Relaxed surfaces of Rb4ThO4 (C2/m)

Miller indices refer to the conventional cell with roughly a = 13.5 Å, b = 3.8 Å, c = 9.8 Å, beta = 120.8°. A slab's termination, or an adsorbate's site, needn't be the most stable one. Unless it was free, the lattice is the bulk crystal's, which may come from another functional.

A (001) slab (8 O, 8 Rb and 2 Th atoms), relaxed in r2SCAN:
18
Lattice="3.7923 0 0 -1.8962 6.6624 0 0 0 30.6621" pbc="T T F"
Rb 0 6.414 8.008
O 0 1.068 9.221
Rb 1.896 3.059 9.653
O 0 5.397 10.517
Th 0 0.052 11.26
O 1.896 1.38 11.947
Rb 0 3.68 12.696
O 1.896 5.661 13.289
Rb 1.896 0.405 14.541
Rb 1.896 4.445 16.121
O 0 5.851 17.373
Rb 0 1.17 17.966
O 1.896 3.47 18.715
Th 0 4.798 19.402
O 1.896 6.115 20.145
Rb 1.896 1.791 21.009
O 0 3.782 21.441
Rb 1.896 5.098 22.654

A (20-3) slab (16 O, 16 Rb and 4 Th atoms), relaxed in r2SCAN:
36
Lattice="3.7923 0 0 -1.8962 17.2156 0 0 0 31.5579" pbc="T T F"
Rb 0 7.067 8.081
O 1.896 7.742 9.791
O 0 5.157 9.903
Rb 0 2.698 10.703
Th 1.896 5.916 11.107
Rb 0 9.293 11.102
Rb 1.896 12.977 11.217
O 1.896 3.842 12.216
O 0 6.709 12.402
O 0 13.568 12.898
O 1.896 10.902 12.966
Rb 0 4.488 14.066
Rb 1.896 8.382 14.12
Rb 1.896 1.477 14.222
Th 0 11.73 14.237
Rb 1.896 15.109 14.249
O 1.896 12.587 15.45
O 0 9.874 15.578
O 0 2.2 15.98
O 0 16.703 16.108
Th 0 0.345 17.321
Rb 1.896 10.598 17.335
Rb 0 14.181 17.309
Rb 1.896 3.693 17.438
Rb 0 7.587 17.492
O 1.896 1.173 18.591
O 1.896 15.722 18.659
O 0 5.366 19.156
O 1.896 8.233 19.342
Rb 0 16.313 20.341
Rb 0 2.781 20.456
Th 1.896 6.159 20.451
Rb 0 9.377 20.855
O 0 6.918 21.654
O 1.896 4.333 21.767
Rb 0 5.008 23.477

A (101) slab (16 O, 16 Rb and 4 Th atoms), relaxed in r2SCAN:
36
Lattice="3.7923 0 0 0 19.9389 0 0 0 29.7837" pbc="T T F"
Rb 0 0.309 7.951
Rb 0 3.919 8.441
O 1.896 2.038 8.559
O 0 0.231 10.66
Rb 1.896 14.027 10.727
Th 1.896 1.753 10.879
Rb 1.896 17.718 10.883
O 0 3.167 10.95
O 0 15.726 11.305
O 1.896 1.611 13.133
Rb 0 7.948 13.313
O 1.896 14.116 13.433
Rb 0 19.503 13.411
Rb 0 3.492 13.647
Rb 0 11.658 13.593
Th 0 15.612 13.58
O 1.896 17.119 13.719
O 1.896 9.64 13.943
O 0 15.459 15.841
Rb 1.896 1.669 16.137
O 0 7.981 16.065
Th 1.896 9.488 16.204
Rb 1.896 13.442 16.191
Rb 1.896 5.597 16.373
O 0 10.984 16.35
Rb 1.896 17.152 16.471
O 0 3.55 16.651
O 1.896 9.374 18.478
O 1.896 1.994 18.833
Th 0 3.407 18.905
Rb 0 7.382 18.901
O 1.896 4.93 19.123
Rb 0 11.072 19.057
O 0 3.123 21.225
Rb 1.896 1.242 21.342
Rb 1.896 4.852 21.833

A (10-1) slab (12 O, 12 Rb and 3 Th atoms), relaxed in r2SCAN:
27
Lattice="3.7923 0 0 0 11.7925 0 0 0 30.4184" pbc="T T F"
Rb 0 6.696 8.053
O 0 4.374 9.307
Rb 0 1.789 9.426
O 1.896 6.899 9.881
Th 1.896 4.786 10.67
O 1.896 2.496 11.185
Rb 0 8.028 11.572
O 0 5.206 12.127
Rb 1.896 11.463 12.5
Rb 0 2.623 13.14
O 1.896 9.058 13.801
Rb 1.896 6.359 14.257
O 0 11.71 14.375
Th 0 9.576 15.209
O 0 7.442 16.044
Rb 1.896 1.001 16.161
O 1.896 10.094 16.618
Rb 0 4.737 17.278
Rb 1.896 7.689 17.919
O 0 2.154 18.292
Rb 0 11.124 18.847
O 1.896 4.863 19.233
Th 1.896 2.573 19.749
O 1.896 0.46 20.538
Rb 0 5.57 20.992
O 0 2.986 21.111
Rb 0 0.663 22.366
